Relaxed point defects in Y2La4O6P3Cu3 (Cmcm)

Each is one defect in a periodic cell, named by the atoms that it adds and removes. Nearby atoms may have rearranged, and its site needn't be the most stable one. Unless it was free, the lattice is the bulk crystal's, which may come from another functional.

O in place of one Cu atom (Cu17La24O37P18Y12, charge -3), relaxed in r2SCAN:
108
Lattice="-11.927 0 0 -5.9635 10.3383 0 0 0 -14.9393" pbc="T T T"
O -5.981 1.056 -14
O -10.008 1.193 -13.97
O -11.78 4.567 -13.959
O -7.873 4.653 -14.011
O -5.951 7.953 -14.029
O -10.036 8.087 -14.01
O -13.829 8.153 -13.981
O -1.841 0.996 -13.948
O -4.182 4.745 -13.937
Y -12.02 2.39 -13.502
La -3.857 2.361 -13.457
La -13.865 5.627 -13.389
Y -6.01 5.789 -13.447
La -7.942 9.128 -13.364
La -15.908 9.196 -13.359
Y -11.924 9.214 -13.429
La -7.941 2.301 -13.348
La -9.946 5.741 -13.3
P -7.923 0.009 -11.152
P -3.967 0.01 -11.163
Cu -5.941 1.143 -11.217
Cu -9.951 1.173 -11.198
Cu -1.958 1.162 -11.191
P -13.869 3.441 -11.174
P -5.937 3.469 -11.155
Cu -3.981 4.601 -11.197
P -11.925 6.97 -11.156
Cu -13.901 8.08 -11.204
P -11.911 0.018 -11.121
P -9.927 3.441 -11.133
Cu -7.905 4.6 -11.143
P -7.912 6.881 -11.139
P -3.972 6.885 -11.144
Cu -5.946 8.023 -11.143
Cu -9.939 8.079 -11.145
La -7.927 2.299 -8.996
La -3.962 2.302 -9.004
La -13.855 5.725 -9.049
La -9.979 5.713 -9.046
La -15.891 9.193 -8.979
La -7.925 9.199 -8.98
Y -11.906 2.339 -8.944
Y -5.939 5.764 -8.887
Y -11.912 9.21 -8.917
O -5.938 1.061 -8.318
O -10.012 1.207 -8.317
O -1.875 1.213 -8.323
O -11.916 4.5 -8.335
O -7.835 4.655 -8.329
O -4.042 4.651 -8.326
O -5.943 7.952 -8.308
O -13.803 8.099 -8.324
O -10.011 8.103 -8.336
O -7.842 2.254 -6.561
O -4.04 2.253 -6.568
O -11.91 2.406 -6.583
O -13.801 5.689 -6.586
O -10.015 5.689 -6.596
O -5.938 5.846 -6.571
O -15.978 9.138 -6.555
O -7.837 9.146 -6.565
O -11.903 9.289 -6.574
Y -5.935 1.141 -6.012
Y -11.902 4.589 -6.017
Y -5.943 8.029 -5.994
La -9.938 1.168 -5.917
La -1.951 1.165 -5.909
La -7.924 4.613 -5.92
La -3.958 4.607 -5.912
La -13.874 8.036 -5.924
La -9.927 8.04 -5.924
P -9.935 3.46 -3.753
P -11.908 6.889 -3.763
P -7.909 0.023 -3.738
P -3.967 0.019 -3.737
Cu -11.9 2.328 -3.695
Cu -7.907 2.303 -3.733
Cu -3.966 2.297 -3.683
P -5.937 3.442 -3.729
P -13.871 3.471 -3.713
Cu -13.872 5.749 -3.691
Cu -9.947 5.732 -3.676
Cu -5.932 5.763 -3.67
P -15.898 6.906 -3.718
P -7.917 6.906 -3.718
Cu -15.899 9.187 -3.729
Cu -11.896 9.22 -3.738
Cu -7.916 9.194 -3.668
P -17.876 10.334 -3.715
La -9.903 1.137 -1.491
La -7.946 4.614 -1.489
La -9.946 8.03 -1.487
La -13.893 8.113 -1.489
Y -6.008 1.11 -1.408
La -1.962 1.289 -1.397
La -3.842 4.547 -1.378
Y -5.966 8.018 -1.407
Y -12.059 4.511 -1.273
O -4.2 2.157 -0.917
O -11.743 2.321 -0.853
O -10.037 5.688 -0.87
O -5.983 5.844 -0.851
O -13.769 5.933 -0.872
O -7.868 9.103 -0.872
O -7.865 2.265 -0.849
O -16.007 9.14 -0.85
O -11.904 9.283 -0.835
O -2.044 3.449 -0.028

O in place of one Cu atom (Cu17La24O37P18Y12, charge -2, atomic moments summing to 0.7 μB), loosely relaxed in r2SCAN:
108
Lattice="-11.927 0 0 -5.9635 10.3383 0 0 0 -14.9393" pbc="T T T"
O -1.844 0.996 -13.951
O -5.979 1.057 -14.005
O -10.008 1.194 -13.975
O -11.775 4.564 -13.963
O -7.876 4.653 -14.015
O -5.947 7.954 -14.034
O -10.034 8.088 -14.014
O -13.831 8.154 -13.984
O -4.179 4.744 -13.939
Y -12.028 2.389 -13.529
La -3.857 2.362 -13.479
Y -6.009 5.789 -13.469
Y -11.924 9.215 -13.453
La -7.937 2.301 -13.381
La -13.861 5.622 -13.406
La -7.939 9.128 -13.386
La -15.909 9.198 -13.385
La -9.948 5.749 -13.333
P -3.962 0.01 -11.157
Cu -9.967 1.177 -11.198
Cu -5.951 1.151 -11.214
Cu -1.965 1.168 -11.186
P -13.878 3.433 -11.165
P -5.939 3.46 -11.161
Cu -4.003 4.61 -11.19
P -11.921 6.984 -11.162
Cu -13.916 8.088 -11.207
P -11.905 0.006 -11.129
P -7.913 0.009 -11.149
P -9.896 3.421 -11.138
Cu -7.922 4.603 -11.146
P -15.894 6.886 -11.142
P -7.903 6.878 -11.139
Cu -5.951 8.027 -11.145
Cu -9.95 8.084 -11.147
La -7.917 2.304 -8.965
La -3.969 2.31 -8.981
La -13.84 5.727 -9.038
La -9.989 5.722 -9.019
La -15.897 9.2 -8.957
La -7.917 9.201 -8.959
Y -11.911 2.332 -8.913
Y -5.939 5.757 -8.868
Y -11.912 9.2 -8.894
O -5.938 1.054 -8.313
O -10.007 1.212 -8.312
O -1.881 1.212 -8.32
O -11.907 4.494 -8.327
O -7.847 4.661 -8.326
O -4.031 4.659 -8.321
O -5.941 7.948 -8.305
O -13.811 8.1 -8.321
O -10.001 8.099 -8.331
O -7.837 2.249 -6.554
O -4.037 2.257 -6.563
O -11.917 2.404 -6.58
O -13.797 5.684 -6.588
O -10.013 5.694 -6.591
O -5.941 5.845 -6.568
O -15.98 9.141 -6.551
O -7.835 9.141 -6.56
O -11.904 9.285 -6.571
Y -5.928 1.138 -5.997
Y -11.899 4.587 -6.001
Y -5.941 8.026 -5.979
La -9.939 1.171 -5.901
La -1.955 1.156 -5.896
La -7.921 4.608 -5.906
La -3.959 4.613 -5.9
La -13.878 8.033 -5.914
La -9.928 8.045 -5.906
P -11.908 6.887 -3.763
P -7.909 0.023 -3.741
P -3.968 0.02 -3.735
Cu -11.901 2.327 -3.694
Cu -7.908 2.302 -3.734
Cu -3.965 2.298 -3.684
P -5.937 3.44 -3.73
P -13.87 3.473 -3.711
P -9.936 3.461 -3.75
Cu -13.873 5.749 -3.691
Cu -9.947 5.732 -3.675
Cu -5.931 5.762 -3.668
P -15.899 6.906 -3.719
P -7.916 6.906 -3.715
Cu -15.898 9.186 -3.73
Cu -11.898 9.219 -3.737
Cu -7.916 9.194 -3.665
P -17.876 10.332 -3.719
La -9.905 1.138 -1.504
La -7.942 4.61 -1.499
La -9.948 8.038 -1.499
La -13.895 8.108 -1.497
Y -6.001 1.111 -1.421
La -1.962 1.276 -1.406
La -3.848 4.553 -1.388
Y -5.96 8.02 -1.42
Y -12.054 4.514 -1.286
O -4.194 2.161 -0.925
O -11.748 2.321 -0.863
O -7.862 2.259 -0.859
O -10.031 5.694 -0.874
O -5.985 5.846 -0.856
O -13.769 5.928 -0.876
O -16.004 9.143 -0.857
O -7.867 9.096 -0.878
O -11.908 9.285 -0.841
O -2.041 3.45 -0.024

P in place of one O atom (Cu18La24O35P19Y12, charge -1), loosely relaxed in r2SCAN:
108
Lattice="-11.927 0 0 -5.9635 10.3383 0 0 0 -14.9393" pbc="T T T"
O -5.89 1.013 -14.088
O -2.024 1.187 -14.076
O -11.968 4.618 -14.092
O -7.844 4.701 -14.064
O -6.001 7.905 -14.078
O -13.759 8.05 -14.072
O -4.082 4.66 -14.044
O -10.004 8.082 -14.04
P -10.065 1.229 -13.862
Y -12.232 2.49 -13.512
Y -5.976 5.763 -13.493
Y -11.905 9.189 -13.495
La -4.007 2.297 -13.402
La -7.717 2.387 -13.4
La -9.943 5.722 -13.402
La -13.916 5.759 -13.398
La -15.889 8.953 -13.399
La -7.917 9.192 -13.405
Cu -9.967 1.165 -11.53
Cu -5.951 1.117 -11.157
Cu -1.967 1.153 -11.169
P -13.9 3.44 -11.231
P -5.946 3.474 -11.158
Cu -11.921 4.576 -11.171
Cu -3.984 4.598 -11.174
P -11.918 6.905 -11.198
P -7.93 6.88 -11.188
P -3.991 6.861 -11.159
Cu -13.885 8.045 -11.154
Cu -9.95 8.046 -11.197
Cu -5.968 8.012 -11.15
P -9.945 10.324 -11.192
P -0.007 -0.001 -11.065
P -9.946 3.452 -11.059
Cu -7.933 4.61 -11.146
P -13.877 10.317 -11.14
La -7.974 2.27 -9.027
La -3.989 2.291 -8.985
La -13.894 5.737 -8.986
La -9.95 5.736 -8.987
La -15.918 9.234 -9.024
La -7.93 9.182 -8.989
Y -11.887 2.286 -8.933
Y -5.963 5.753 -8.895
Y -11.939 9.209 -8.905
O -1.905 1.219 -8.351
O -5.942 1.055 -8.337
O -10.016 1.199 -8.301
O -11.942 4.491 -8.337
O -4.052 4.645 -8.345
O -7.853 4.654 -8.342
O -5.957 7.931 -8.333
O -13.818 8.072 -8.348
O -10.038 8.103 -8.336
O -7.864 2.236 -6.585
O -4.061 2.237 -6.579
O -11.913 2.385 -6.591
O -13.823 5.695 -6.58
O -10.033 5.679 -6.571
O -5.958 5.83 -6.589
O -15.99 9.136 -6.584
O -7.855 9.137 -6.572
O -11.936 9.288 -6.583
Y -5.963 1.137 -6.034
Y -11.933 4.568 -6.03
Y -5.95 8.018 -6.035
La -9.946 1.147 -5.929
La -1.964 1.16 -5.945
La -7.932 4.586 -5.947
La -3.981 4.595 -5.931
La -13.907 8.046 -5.943
La -9.952 8.044 -5.939
P -3.994 0.005 -3.754
Cu -3.99 2.282 -3.759
P -5.958 3.429 -3.781
P -13.906 3.458 -3.784
Cu -13.896 5.734 -3.756
Cu -9.946 5.731 -3.754
Cu -5.961 5.761 -3.753
P -3.994 6.895 -3.781
Cu -11.919 9.2 -3.752
Cu -7.933 9.176 -3.755
P -7.927 0.005 -3.731
Cu -11.933 2.32 -3.735
Cu -7.924 2.289 -3.741
P -9.959 3.457 -3.736
P -11.922 6.868 -3.748
P -7.931 6.9 -3.745
Cu -15.915 9.169 -3.739
P -5.965 10.316 -3.731
La -1.999 1.14 -1.556
La -9.952 1.155 -1.63
La -13.888 8.034 -1.558
Y -5.932 1.122 -1.471
Y -11.939 4.62 -1.473
La -7.938 4.586 -1.548
La -3.997 4.606 -1.537
La -9.94 8.043 -1.526
Y -5.957 8.017 -1.462
O -7.755 2.282 -0.94
O -4.073 2.274 -0.914
O -12.102 2.487 -0.928
O -13.862 5.69 -0.914
O -10.016 5.698 -0.893
O -5.961 5.831 -0.901
O -15.963 9.023 -0.941
O -7.861 9.123 -0.891
O -11.906 9.268 -0.888

P in place of one La atom (Cu18La23O36P19Y12, charge -2), loosely relaxed in r2SCAN:
108
Lattice="-11.927 0 0 -5.9635 10.3383 0 0 0 -14.9393" pbc="T T T"
O -5.335 0.772 -14.291
O -10.635 0.882 -14.225
O -1.969 1.242 -14.064
O -11.933 4.518 -14.072
O -4.067 4.701 -14.072
O -7.878 4.992 -14.1
O -13.821 7.975 -14.064
O -6.004 7.973 -14.083
O -10.008 8.067 -14.059
Y -11.973 9.197 -13.578
Y -12.027 2.326 -13.538
La -4.028 2.349 -13.462
Y -5.976 5.806 -13.52
La -7.959 9.217 -13.452
La -13.906 5.719 -13.43
La -9.933 5.711 -13.421
La -15.882 9.19 -13.44
P -7.919 1.081 -12.891
Cu -9.877 1.265 -11.464
Cu -6.055 1.218 -11.396
Cu -7.949 4.603 -11.273
Cu -2.001 1.172 -11.181
P -13.9 3.447 -11.19
Cu -11.949 4.597 -11.168
Cu -3.993 4.632 -11.16
P -11.922 6.909 -11.16
P -7.925 6.91 -11.176
P -3.997 6.889 -11.159
Cu -13.911 8.033 -11.172
Cu -9.983 8.085 -11.224
Cu -5.972 8.08 -11.217
P -4.041 0.016 -11.107
P -11.878 0.063 -11.145
P -5.944 3.53 -11.122
P -13.881 10.231 -11.08
P -9.971 3.488 -11.048
La -7.963 2.336 -8.987
La -4.022 2.301 -8.997
La -13.907 5.748 -8.959
La -9.938 5.746 -8.978
La -15.944 9.217 -8.952
La -7.951 9.208 -8.982
Y -11.893 2.337 -8.905
Y -5.972 5.773 -8.891
Y -11.892 9.239 -8.866
O -1.884 1.219 -8.35
O -13.818 8.137 -8.365
O -5.985 1.075 -8.311
O -10.021 1.198 -8.305
O -11.945 4.532 -8.305
O -7.857 4.672 -8.316
O -4.053 4.672 -8.324
O -5.969 7.971 -8.329
O -10.016 8.111 -8.319
O -4.064 2.242 -6.591
O -7.87 2.273 -6.601
O -11.914 2.404 -6.591
O -13.821 5.725 -6.57
O -10.026 5.705 -6.572
O -5.966 5.857 -6.592
O -16.004 9.143 -6.573
O -7.855 9.154 -6.57
O -11.907 9.297 -6.579
Y -5.98 1.161 -5.997
Y -11.919 4.587 -6.005
Y -5.959 8.029 -6.002
La -9.925 1.181 -5.89
La -1.963 1.177 -5.939
La -7.934 4.593 -5.894
La -3.992 4.608 -5.924
La -13.899 8.074 -5.925
La -9.94 8.052 -5.908
P -7.93 0.003 -3.805
P -5.954 3.447 -3.813
P -13.887 3.465 -3.806
Cu -13.894 5.743 -3.789
P -11.916 6.869 -3.767
P -3.997 6.915 -3.796
P -3.993 0.02 -3.724
Cu -11.91 2.326 -3.701
Cu -3.983 2.302 -3.733
P -9.945 3.461 -3.734
Cu -9.935 5.732 -3.709
Cu -5.965 5.776 -3.728
P -7.931 6.914 -3.732
Cu -15.914 9.192 -3.724
Cu -11.919 9.203 -3.728
Cu -7.929 9.196 -3.721
P -17.883 10.334 -3.72
Cu -7.912 2.283 -3.565
La -1.985 1.191 -1.551
La -3.978 4.646 -1.58
La -13.917 8.009 -1.568
Y -11.933 4.606 -1.485
La -9.946 8.026 -1.529
Y -5.97 8.043 -1.453
La -9.927 1.147 -1.443
Y -5.903 1.095 -1.448
La -7.919 4.563 -1.445
O -7.798 2.212 -1.167
O -4.02 2.386 -1.014
O -12.005 2.479 -0.952
O -15.954 9.048 -0.953
O -11.984 9.167 -0.97
O -13.826 5.67 -0.921
O -10.057 5.686 -0.923
O -5.916 5.869 -0.929
O -7.877 9.165 -0.9

P in place of one La atom (Cu18La23O36P19Y12, charge -4), loosely relaxed in r2SCAN:
108
Lattice="-11.927 0 0 -5.9635 10.3383 0 0 0 -14.9393" pbc="T T T"
O -11.551 0.265 -14.561
O -5.473 0.849 -14.221
O -4.063 4.702 -14.06
O -7.893 4.969 -14.099
O -6.068 7.834 -14.089
O -13.774 7.943 -14.057
O -2.061 1.369 -14.027
O -11.916 4.483 -14.023
O -10.024 8.096 -14.014
Y -11.974 2.194 -13.525
Y -5.995 5.739 -13.481
Y -11.972 9.235 -13.534
La -7.843 9.296 -13.459
La -4.088 2.364 -13.4
La -13.887 5.701 -13.39
La -9.923 5.72 -13.38
La -15.993 9.125 -13.448
P -8.479 1.215 -13.336
Cu -9.965 1.306 -11.545
P -7.939 0.108 -11.396
Cu -13.911 8.144 -11.274
Cu -9.933 8.094 -11.255
Cu -5.964 1.182 -11.209
Cu -1.955 1.198 -11.173
P -13.889 3.475 -11.152
Cu -11.941 4.642 -11.159
Cu -7.946 4.602 -11.241
P -15.908 6.921 -11.164
P -7.922 6.912 -11.161
Cu -5.964 8.061 -11.184
P -3.971 0.03 -11.116
P -11.884 0.075 -11.138
P -5.955 3.522 -11.065
Cu -3.988 4.644 -11.144
P -11.929 6.99 -11.125
P -9.989 3.517 -10.969
La -7.946 2.346 -9.048
La -3.993 2.318 -9.007
La -13.89 5.8 -8.995
La -9.927 5.763 -8.985
La -7.916 9.22 -9
La -15.914 9.26 -9.018
Y -11.87 2.359 -8.909
Y -5.962 5.762 -8.912
Y -11.846 9.226 -8.886
O -13.801 8.205 -8.368
O -5.967 1.049 -8.334
O -10.011 1.206 -8.291
O -1.867 1.225 -8.327
O -11.944 4.556 -8.286
O -7.854 4.688 -8.3
O -4.025 4.692 -8.317
O -5.928 7.981 -8.341
O -9.981 8.14 -8.295
O -4.039 2.239 -6.594
O -7.848 2.259 -6.622
O -11.903 2.419 -6.581
O -13.806 5.746 -6.577
O -10.009 5.724 -6.561
O -5.949 5.865 -6.6
O -15.977 9.157 -6.595
O -7.815 9.154 -6.564
O -11.876 9.302 -6.577
Y -5.96 1.168 -6.01
Y -11.898 4.603 -6.006
Y -5.915 8.033 -6.021
La -9.907 1.19 -5.889
La -1.936 1.173 -5.93
La -7.913 4.575 -5.9
La -3.979 4.615 -5.926
La -13.885 8.088 -5.933
La -9.912 8.067 -5.897
P -5.938 3.436 -3.832
P -13.86 3.457 -3.767
P -9.926 3.462 -3.758
Cu -13.869 5.736 -3.785
P -15.899 6.903 -3.817
P -11.895 6.874 -3.761
P -13.877 10.333 -3.812
P -3.958 0.022 -3.709
Cu -11.878 2.322 -3.68
Cu -3.956 2.298 -3.694
Cu -9.918 5.735 -3.713
Cu -5.945 5.77 -3.709
P -7.91 6.913 -3.724
Cu -15.889 9.179 -3.702
Cu -11.894 9.213 -3.723
Cu -7.9 9.196 -3.695
P -17.851 10.333 -3.681
Cu -7.914 2.27 -3.507
La -3.972 4.63 -1.559
La -1.897 1.171 -1.467
La -13.864 7.972 -1.541
La -9.95 8.04 -1.486
Y -5.899 1.106 -1.413
Y -11.893 4.61 -1.446
La -7.931 4.556 -1.44
Y -5.975 8.049 -1.407
La -9.949 1.035 -1.317
O -7.811 2.219 -1.266
O -4.017 2.364 -1.007
O -5.92 5.831 -0.957
O -15.893 8.914 -0.983
O -11.959 9.2 -0.951
O -11.849 2.51 -0.911
O -13.805 5.632 -0.896
O -10.052 5.706 -0.893
O -7.928 9.149 -0.905

P in place of one La atom (Cu18La23O36P19Y12, charge -6), loosely relaxed in r2SCAN:
108
Lattice="-11.927 0 0 -5.9635 10.3383 0 0 0 -14.9393" pbc="T T T"
O -11.839 0.109 -14.761
O -5.634 0.87 -14.166
O -4.04 4.692 -14.053
O -7.812 5.097 -14.12
O -2.151 1.299 -14.011
O -11.982 4.503 -14.047
O -5.91 7.863 -14.012
O -10.023 8.022 -14.006
O -13.771 8.056 -14.028
P -9.231 1.813 -13.766
Y -11.945 2.187 -13.621
Y -11.888 9.19 -13.488
La -15.919 9.335 -13.458
La -7.797 9.272 -13.46
La -4.114 2.339 -13.395
La -9.899 5.584 -13.38
La -13.887 5.749 -13.372
Y -5.92 5.784 -13.443
Cu -9.825 1.314 -11.578
Cu -9.919 8.059 -11.259
P -3.979 0.009 -11.164
Cu -5.989 1.161 -11.226
Cu -1.958 1.188 -11.221
Cu -11.922 4.584 -11.162
Cu -7.924 4.603 -11.179
P -11.901 6.92 -11.164
Cu -13.872 8.075 -11.191
Cu -5.932 8.08 -11.198
P -11.869 0.093 -11.14
P -13.892 3.463 -11.142
P -5.949 3.499 -11.073
Cu -3.984 4.638 -11.141
P -15.889 6.919 -11.145
P -7.894 6.906 -11.141
P -13.862 10.324 -10.995
P -9.958 3.503 -10.856
La -7.952 2.299 -9.048
La -3.973 2.298 -9.004
La -13.882 5.763 -8.97
La -9.922 5.758 -8.973
La -7.92 9.217 -9.016
La -15.883 9.262 -9.033
Y -11.851 2.342 -8.915
Y -5.948 5.778 -8.908
Y -11.922 9.249 -8.903
O -5.897 1.065 -8.288
O -10.026 1.191 -8.258
O -1.863 1.215 -8.325
O -11.944 4.541 -8.268
O -7.831 4.719 -8.287
O -4.024 4.668 -8.314
O -5.957 7.973 -8.328
O -13.786 8.08 -8.295
O -10.001 8.145 -8.313
O -4.013 2.242 -6.579
O -7.839 2.256 -6.622
O -11.903 2.405 -6.572
O -10.018 5.72 -6.556
O -5.92 5.865 -6.596
O -15.976 9.142 -6.585
O -7.833 9.158 -6.574
O -11.896 9.301 -6.565
O -13.803 5.705 -6.544
Y -5.951 1.168 -6.004
Y -11.901 4.582 -5.997
Y -5.928 8.033 -6.031
La -9.889 1.175 -5.89
La -1.935 1.173 -5.928
La -7.896 4.587 -5.906
La -3.966 4.605 -5.919
La -13.886 8.069 -5.924
La -9.917 8.064 -5.924
P -5.911 3.46 -3.878
P -13.869 3.454 -3.764
P -9.927 3.451 -3.774
Cu -13.869 5.734 -3.771
P -15.887 6.911 -3.797
P -11.892 6.863 -3.758
P -7.916 6.894 -3.758
P -13.867 10.331 -3.823
P -3.957 0.01 -3.71
Cu -11.897 2.311 -3.693
Cu -3.954 2.289 -3.685
Cu -9.918 5.718 -3.733
Cu -5.935 5.79 -3.686
Cu -15.887 9.183 -3.705
Cu -11.887 9.202 -3.734
Cu -7.911 9.169 -3.701
P -17.87 10.31 -3.731
Cu -7.874 2.284 -3.553
La -3.961 4.631 -1.542
La -13.845 8.015 -1.529
La -9.945 7.968 -1.48
Y -5.877 1.083 -1.405
La -1.885 1.097 -1.429
La -9.965 1.152 -1.445
O -7.682 2.266 -1.403
Y -11.93 4.616 -1.441
La -7.898 4.558 -1.415
Y -5.907 8.167 -1.309
O -4.05 2.344 -0.98
O -11.993 2.517 -0.985
O -5.856 5.897 -0.968
O -15.803 9.035 -0.966
O -10.051 5.646 -0.894
O -13.821 5.694 -0.888
O -7.97 9.028 -0.91
O -11.906 9.184 -0.923

P in place of one La atom (Cu18La23O36P19Y12, charge -3, atomic moments summing to 0.7 μB), loosely relaxed in r2SCAN:
108
Lattice="-11.927 0 0 -5.9635 10.3383 0 0 0 -14.9393" pbc="T T T"
O -5.199 0.69 -14.387
O -10.684 0.852 -14.27
O -1.98 1.266 -14.061
O -11.928 4.515 -14.07
O -4.083 4.704 -14.064
O -7.869 4.98 -14.099
O -13.819 7.971 -14.059
O -9.996 8.047 -14.062
O -6.008 7.978 -14.082
Y -11.964 9.207 -13.568
Y -12.023 2.318 -13.53
La -4.063 2.338 -13.452
Y -5.981 5.821 -13.511
La -13.907 5.715 -13.409
La -9.925 5.703 -13.408
La -15.873 9.207 -13.422
La -7.962 9.226 -13.445
P -7.863 1.03 -12.873
Cu -9.852 1.266 -11.459
Cu -6.044 1.222 -11.385
Cu -7.945 4.615 -11.25
P -11.876 0.08 -11.161
Cu -1.994 1.176 -11.193
P -13.905 3.453 -11.188
Cu -11.946 4.59 -11.171
Cu -3.997 4.632 -11.162
P -11.925 6.909 -11.174
P -7.93 6.919 -11.182
P -4.005 6.893 -11.173
Cu -9.982 8.086 -11.229
Cu -5.973 8.086 -11.222
P -4.039 0.023 -11.132
P -9.97 3.49 -11.051
Cu -13.912 8.021 -11.149
P -5.952 3.539 -11.045
P -13.887 10.24 -10.979
La -7.953 2.339 -9.006
La -4.033 2.303 -9.006
La -13.901 5.748 -8.967
La -9.948 5.751 -8.989
La -15.957 9.222 -8.969
La -7.944 9.212 -8.999
Y -11.889 2.334 -8.912
Y -5.973 5.759 -8.902
Y -11.905 9.243 -8.883
O -13.824 8.127 -8.351
O -5.968 1.068 -8.281
O -10.038 1.201 -8.287
O -1.879 1.216 -8.349
O -11.945 4.528 -8.304
O -7.876 4.7 -8.307
O -4.04 4.685 -8.314
O -5.984 7.964 -8.329
O -10.012 8.123 -8.324
O -4.055 2.244 -6.585
O -7.874 2.269 -6.602
O -11.921 2.41 -6.587
O -13.819 5.72 -6.568
O -10.032 5.714 -6.572
O -5.969 5.857 -6.592
O -16.007 9.143 -6.573
O -7.861 9.157 -6.571
O -11.911 9.292 -6.573
Y -5.979 1.162 -6.001
Y -11.922 4.591 -6.006
Y -5.963 8.032 -6.016
La -9.931 1.182 -5.894
La -1.962 1.181 -5.944
La -7.938 4.589 -5.905
La -3.994 4.605 -5.926
La -13.902 8.072 -5.932
La -9.945 8.055 -5.917
P -7.932 0.002 -3.806
P -13.89 3.469 -3.802
P -5.959 3.451 -3.82
Cu -13.897 5.745 -3.793
P -11.917 6.867 -3.769
P -4 6.916 -3.802
P -11.924 0.001 -3.714
P -3.995 0.023 -3.722
Cu -11.912 2.332 -3.698
Cu -3.986 2.307 -3.732
P -9.943 3.461 -3.738
Cu -9.936 5.732 -3.708
Cu -5.969 5.78 -3.733
P -7.935 6.916 -3.729
Cu -15.92 9.192 -3.73
Cu -11.922 9.2 -3.73
Cu -7.932 9.198 -3.717
Cu -7.913 2.283 -3.564
La -3.985 4.658 -1.573
La -13.924 7.988 -1.564
La -9.937 1.148 -1.451
Y -5.879 1.084 -1.477
La -1.995 1.197 -1.541
Y -11.93 4.613 -1.474
La -9.956 8.033 -1.521
La -7.915 4.551 -1.439
Y -5.968 8.057 -1.442
O -7.783 2.195 -1.174
O -4.015 2.417 -1.035
O -12.015 2.491 -0.962
O -15.945 9.044 -0.957
O -12.005 9.142 -0.995
O -13.829 5.658 -0.91
O -10.044 5.682 -0.922
O -5.924 5.881 -0.928
O -7.88 9.171 -0.899

P in place of one La atom (Cu18La23O36P19Y12, charge -5, atomic moments summing to 0.7 μB), loosely relaxed in r2SCAN:
108
Lattice="-11.927 0 0 -5.9635 10.3383 0 0 0 -14.9393" pbc="T T T"
O -11.826 0.128 -14.735
O -5.643 0.874 -14.165
O -11.98 4.509 -14.054
O -4.032 4.694 -14.06
O -7.818 5.091 -14.123
O -2.153 1.301 -14.013
O -5.913 7.867 -14.028
O -10.02 8.026 -14.008
O -13.772 8.051 -14.035
P -9.217 1.821 -13.746
Y -11.954 2.196 -13.632
Y -5.922 5.783 -13.474
Y -11.894 9.191 -13.511
La -15.924 9.343 -13.487
La -7.794 9.278 -13.482
La -4.122 2.344 -13.418
La -9.9 5.591 -13.4
La -13.887 5.751 -13.397
Cu -9.829 1.314 -11.582
Cu -9.927 8.067 -11.257
P -3.969 0.008 -11.153
Cu -5.996 1.172 -11.232
Cu -1.965 1.188 -11.208
P -13.883 3.458 -11.157
Cu -11.927 4.595 -11.158
Cu -7.932 4.602 -11.183
P -15.889 6.912 -11.158
P -11.895 6.921 -11.154
Cu -13.887 8.075 -11.197
Cu -5.938 8.094 -11.192
P -11.853 0.091 -11.126
P -5.939 3.495 -11.086
Cu -3.99 4.641 -11.143
P -7.884 6.901 -11.142
P -13.844 10.312 -11.037
P -9.955 3.501 -10.856
La -7.948 2.308 -9.023
La -3.981 2.303 -8.982
La -13.878 5.766 -8.955
La -9.924 5.757 -8.955
La -7.912 9.216 -8.992
La -15.886 9.257 -9.007
Y -11.85 2.339 -8.897
Y -5.947 5.77 -8.89
Y -11.913 9.238 -8.883
O -5.91 1.062 -8.29
O -10.01 1.19 -8.26
O -1.87 1.218 -8.323
O -11.943 4.54 -8.267
O -7.832 4.708 -8.289
O -4.019 4.667 -8.314
O -5.945 7.967 -8.325
O -13.793 8.09 -8.299
O -9.995 8.145 -8.31
O -4.015 2.239 -6.575
O -7.841 2.251 -6.616
O -11.9 2.405 -6.572
O -10.013 5.715 -6.552
O -5.923 5.866 -6.592
O -15.973 9.141 -6.581
O -7.83 9.153 -6.569
O -11.894 9.301 -6.564
O -13.805 5.704 -6.543
Y -5.951 1.167 -5.992
Y -11.9 4.584 -5.99
Y -5.926 8.033 -6.017
La -9.895 1.173 -5.879
La -1.931 1.169 -5.922
La -7.893 4.582 -5.899
La -3.971 4.602 -5.913
La -13.882 8.065 -5.917
La -9.918 8.059 -5.917
P -5.913 3.455 -3.869
P -13.868 3.453 -3.767
P -9.927 3.452 -3.769
Cu -13.871 5.734 -3.773
P -15.891 6.912 -3.795
P -11.892 6.862 -3.758
P -7.914 6.896 -3.755
P -13.866 10.333 -3.825
P -3.957 0.009 -3.712
Cu -11.896 2.314 -3.692
Cu -3.954 2.287 -3.687
Cu -9.917 5.719 -3.729
Cu -5.937 5.786 -3.687
Cu -15.885 9.184 -3.702
Cu -11.887 9.202 -3.731
Cu -7.909 9.171 -3.7
P -17.866 10.312 -3.713
Cu -7.878 2.283 -3.547
La -3.962 4.626 -1.551
Y -11.928 4.618 -1.454
La -13.846 8.016 -1.534
La -9.945 7.972 -1.488
Y -5.88 1.086 -1.412
La -1.897 1.105 -1.44
La -9.955 1.152 -1.423
O -7.693 2.258 -1.398
La -7.9 4.553 -1.421
Y -5.914 8.143 -1.337
O -4.05 2.343 -0.984
O -11.994 2.517 -0.987
O -5.859 5.887 -0.967
O -15.818 9.032 -0.982
O -10.049 5.648 -0.901
O -13.822 5.692 -0.9
O -7.961 9.038 -0.919
O -11.906 9.187 -0.927
